Relaxed structures from a DFT study of these cases:
- the reaction Ti* + 4 F* → Ti vacancy + TiF4(g) at a top Ti atom (originally bonded to 4 O and 2 F) on fluorinated anatase TiO2(101), with 10.3 F per nm²
- the reaction Ti* + 4 F* + HCl(g) → Ti vacancy + TiF3Cl(g) + HF(g) at a top Ti atom (originally bonded to 4 O and 2 F) on fluorinated anatase TiO2(101), with 10.3 F per nm²
- the reaction TiCl* + 3 F* → Ti vacancy + TiF3Cl(g) at a top Ti atom (originally bonded to 4 O and 2 F) on fluorinated anatase TiO2(101), with 10.3 F per nm²
- the reaction Ti* + F* + SiCl4(g) → TiCl* + SiFCl3(g) at a top Ti atom (originally bonded to 4 O and 2 F) on fluorinated anatase TiO2(101), with 10.3 F per nm²
- the reaction Ti* + F* + HCl(g) → TiCl* + HF(g) at a top Ti atom (originally bonded to 4 O and 2 F) on fluorinated anatase TiO2(101), with 10.3 F per nm²
- the reaction Ti* + 4 F* + SiCl4(g) → Ti vacancy + TiF3Cl(g) + SiFCl3(g) at a top Ti atom (originally bonded to 4 O and 2 F) on fluorinated anatase TiO2(101), with 10.3 F per nm²
- a top Ti atom (originally bonded to 4 O and 2 F) carrying 1 Cl (the surface has 1 F fewer) on fluorinated anatase TiO2(101), with 10.3 F per nm²

They can include metastable forms and reference structures, such as a clean host or a free molecule. Learned potentials proposed many of the starting structures, and made any amorphous part.

A slab (F20O84Ti47), relaxed in r2SCAN+rVV10 with the first 42 atoms held:
151
Lattice="11.3252 0 0 0 10.2475 0 0 0 35" pbc="T T F"
F 3.767 3.546 6.002
F 7.538 3.544 6.002
F 11.314 3.545 6
F 1.879 8.669 6.002
F 5.65 8.667 6.001
F 9.429 8.669 6.001
F 3.764 1.224 7.089
F 7.542 1.224 7.09
F 11.317 1.224 7.089
F 1.877 6.347 7.089
F 5.652 6.347 7.089
F 9.429 6.348 7.089
Ti 3.766 3.128 7.697
Ti 7.542 3.128 7.697
Ti 11.317 3.127 7.695
Ti 1.878 8.25 7.697
Ti 5.652 8.25 7.696
Ti 9.428 8.251 7.696
O 1.878 3.411 7.979
O 5.653 3.412 7.981
O 9.428 3.411 7.98
O 3.765 8.535 7.982
O 7.541 8.535 7.98
O 11.316 8.536 7.98
O 3.765 4.921 8.495
O 7.541 4.921 8.493
O 11.316 4.92 8.493
O 1.878 10.044 8.495
O 5.653 10.044 8.493
O 9.428 10.045 8.494
Ti 3.766 0.142 8.724
Ti 7.541 0.141 8.724
Ti 11.317 0.142 8.724
Ti 1.879 5.265 8.725
Ti 5.654 5.265 8.725
Ti 9.43 5.266 8.725
O 3.767 1.957 9.402
O 7.542 1.957 9.403
O 11.316 1.958 9.403
O 1.879 7.081 9.402
O 5.655 7.081 9.403
O 9.43 7.081 9.403
O 1.878 4.919 10.568
O 5.654 4.916 10.561
O 9.428 4.919 10.568
O 3.767 10.049 10.565
O 7.539 10.049 10.565
O 11.315 10.05 10.564
Ti 3.779 1.689 11.277
Ti 7.529 1.689 11.278
Ti 11.316 1.693 11.273
Ti 1.886 6.788 11.271
Ti 5.654 6.775 11.281
Ti 9.421 6.788 11.27
O 1.879 2.024 11.464
O 5.654 2.021 11.464
O 9.428 2.025 11.465
O 3.764 7.145 11.463
O 7.544 7.144 11.463
O 11.317 7.147 11.46
O 3.766 3.504 12.036
O 7.541 3.504 12.037
O 11.316 3.502 12.035
O 1.88 8.627 12.017
O 5.654 8.627 12.019
O 9.428 8.626 12.016
Ti 1.883 3.853 12.224
Ti 9.425 3.855 12.223
Ti 3.769 8.996 12.177
Ti 7.537 8.995 12.177
Ti 11.316 8.982 12.162
Ti 5.654 3.887 12.251
O 3.766 0.58 12.913
O 7.542 0.58 12.914
O 11.316 0.584 12.911
O 1.872 5.694 12.911
O 5.654 5.699 12.901
O 9.436 5.693 12.911
O 1.88 3.525 14.103
O 5.653 3.536 14.102
O 9.427 3.526 14.104
O 3.77 8.665 14.068
O 7.537 8.665 14.068
O 11.316 8.663 14.056
Ti 3.788 0.283 14.811
Ti 7.518 0.283 14.81
Ti 11.315 0.29 14.781
Ti 1.89 5.36 14.793
Ti 9.416 5.36 14.794
Ti 5.654 5.328 14.87
O 3.763 5.739 14.938
O 7.545 5.739 14.938
O 1.88 0.618 14.987
O 5.654 0.617 14.985
O 9.428 0.618 14.987
O 11.317 5.715 14.96
O 1.873 7.224 15.478
O 5.653 7.226 15.534
O 9.434 7.224 15.478
O 3.768 2.095 15.558
O 7.54 2.095 15.558
O 11.316 2.091 15.557
Ti 3.773 7.6 15.616
Ti 7.539 7.6 15.616
Ti 11.318 7.574 15.581
Ti 1.887 2.434 15.758
Ti 9.421 2.435 15.757
Ti 5.654 2.491 15.825
O 3.77 9.399 16.429
O 7.538 9.399 16.429
O 11.317 9.384 16.41
O 1.891 4.311 16.465
O 5.655 4.347 16.456
O 9.416 4.311 16.465
O 3.69 7.108 17.514
O 7.617 7.107 17.514
O 11.316 7.141 17.526
O 1.891 2.122 17.62
O 9.417 2.123 17.621
O 5.654 2.176 17.621
Ti 1.894 3.909 18.31
Ti 9.414 3.908 18.31
Ti 11.317 9.149 18.262
Ti 3.869 9.212 18.337
Ti 7.438 9.213 18.337
Ti 5.654 3.745 18.495
O 3.765 4.306 18.504
O 7.543 4.306 18.505
O 11.316 4.31 18.455
O 5.654 8.958 18.46
O 1.857 9.309 18.56
O 9.451 9.309 18.559
O 11.317 0.648 18.925
O 3.718 0.608 19.017
O 7.589 0.608 19.016
Ti 3.789 6.185 18.985
Ti 7.518 6.185 18.985
Ti 11.315 6.165 18.994
O 1.864 5.738 19.246
O 9.444 5.739 19.247
O 5.654 5.851 19.214
Ti 1.926 0.879 19.318
Ti 9.382 0.878 19.318
F 1.842 2.827 19.931
F 9.466 2.826 19.931
F 3.703 7.847 19.933
F 7.604 7.847 19.933
F 11.317 7.838 19.921
F 5.653 3.182 20.166
F 1.807 0.486 21.024
F 9.5 0.485 21.023

A slab (F20O84Ti47), relaxed in r2SCAN+rVV10 with the first 42 atoms held:
151
Lattice="11.3252 0 0 0 10.2475 0 0 0 35" pbc="T T F"
F 3.767 3.546 6.002
F 7.538 3.544 6.002
F 11.314 3.545 6
F 1.879 8.669 6.002
F 5.65 8.667 6.001
F 9.429 8.669 6.001
F 3.764 1.224 7.089
F 7.542 1.224 7.09
F 11.317 1.224 7.089
F 1.877 6.347 7.089
F 5.652 6.347 7.089
F 9.429 6.348 7.089
Ti 3.766 3.128 7.697
Ti 7.542 3.128 7.697
Ti 11.317 3.127 7.695
Ti 1.878 8.25 7.697
Ti 5.652 8.25 7.696
Ti 9.428 8.251 7.696
O 1.878 3.411 7.979
O 5.653 3.412 7.981
O 9.428 3.411 7.98
O 3.765 8.535 7.982
O 7.541 8.535 7.98
O 11.316 8.536 7.98
O 3.765 4.921 8.495
O 7.541 4.921 8.493
O 11.316 4.92 8.493
O 1.878 10.044 8.495
O 5.653 10.044 8.493
O 9.428 10.045 8.494
Ti 3.766 0.142 8.724
Ti 7.541 0.141 8.724
Ti 11.317 0.142 8.724
Ti 1.879 5.265 8.725
Ti 5.654 5.265 8.725
Ti 9.43 5.266 8.725
O 3.767 1.957 9.402
O 7.542 1.957 9.403
O 11.316 1.958 9.403
O 1.879 7.081 9.402
O 5.655 7.081 9.403
O 9.43 7.081 9.403
O 1.877 4.923 10.567
O 5.653 4.926 10.569
O 9.43 4.923 10.565
O 3.767 10.049 10.569
O 7.539 10.047 10.562
O 11.314 10.048 10.566
Ti 3.772 1.673 11.265
Ti 7.535 1.691 11.253
Ti 11.316 1.697 11.271
Ti 1.886 6.785 11.271
Ti 5.647 6.78 11.269
Ti 9.428 6.806 11.281
O 1.88 2.026 11.459
O 5.653 2.025 11.467
O 9.429 2.032 11.458
O 3.765 7.141 11.468
O 7.539 7.148 11.465
O 11.32 7.147 11.466
O 3.767 3.503 12.032
O 7.542 3.508 12.034
O 11.314 3.507 12.027
O 1.879 8.624 12.027
O 5.65 8.625 12.029
O 9.431 8.625 12.027
Ti 1.888 3.851 12.228
Ti 9.424 3.88 12.187
Ti 0 8.99 12.173
Ti 3.768 8.978 12.231
Ti 7.53 8.967 12.212
Ti 5.649 3.86 12.259
O 0.006 0.589 12.906
O 3.755 0.58 12.913
O 7.54 0.599 12.879
O 1.888 5.697 12.915
O 5.656 5.707 12.921
O 9.421 5.706 12.912
O 1.877 3.526 14.093
O 5.644 3.549 14.108
O 9.44 3.551 14.083
O 3.766 8.667 14.103
O 7.532 8.7 14.092
O 11.319 8.679 14.074
Ti 7.522 0.332 14.718
Ti 3.783 0.27 14.784
Ti 11.314 0.312 14.78
Ti 1.898 5.356 14.796
Ti 5.649 5.354 14.814
Ti 9.411 5.4 14.827
O 5.652 0.639 14.95
O 9.427 0.654 14.93
O 1.882 0.602 15
O 3.772 5.745 14.978
O 11.321 5.737 14.968
O 7.532 5.763 14.979
O 7.543 2.129 15.532
O 11.319 2.113 15.523
O 1.878 7.224 15.52
O 9.429 7.234 15.504
O 3.764 2.094 15.558
Ti 9.415 2.506 15.647
O 5.65 7.228 15.572
Ti 0.007 7.583 15.598
Ti 7.527 7.578 15.741
Ti 1.897 2.43 15.774
Ti 3.773 7.561 15.765
Ti 5.645 2.442 15.873
O 1.948 4.292 16.432
O 9.38 4.317 16.447
O 11.29 9.437 16.443
O 7.527 9.546 16.404
O 5.66 4.308 16.47
O 3.817 9.435 16.459
O 9.472 2.038 17.543
O 11.299 7.226 17.522
O 5.648 2.042 17.628
O 1.86 2.099 17.63
O 3.708 7.256 17.624
O 7.579 7.395 17.591
Ti 7.531 9.105 18.124
Ti 1.907 3.951 18.3
O 0.03 4.319 18.3
Ti 3.791 9.075 18.286
Ti 11.318 9.112 18.269
Ti 5.749 4.127 18.383
Ti 9.33 4.11 18.398
O 7.568 3.955 18.495
O 3.733 4.287 18.544
O 1.872 9.43 18.492
O 9.41 9.412 18.525
O 5.688 9.419 18.589
Ti 9.419 1.079 18.997
Ti 0.01 6.115 18.961
O 11.286 0.604 19.147
O 3.766 0.665 19.079
O 5.597 5.792 19.055
O 7.588 0.705 19.199
O 1.83 5.727 19.227
Ti 1.913 0.954 19.334
Ti 5.677 1.006 19.35
O 9.587 5.661 19.304
Ti 3.817 6.062 19.382
F 1.785 2.844 19.936
F 9.572 2.757 19.942
F 5.586 2.898 19.931
F 0.017 7.89 19.871
F 3.745 8.001 19.93
F 1.89 0.529 21.037
F 5.623 0.615 21.064
F 3.801 5.663 21.09
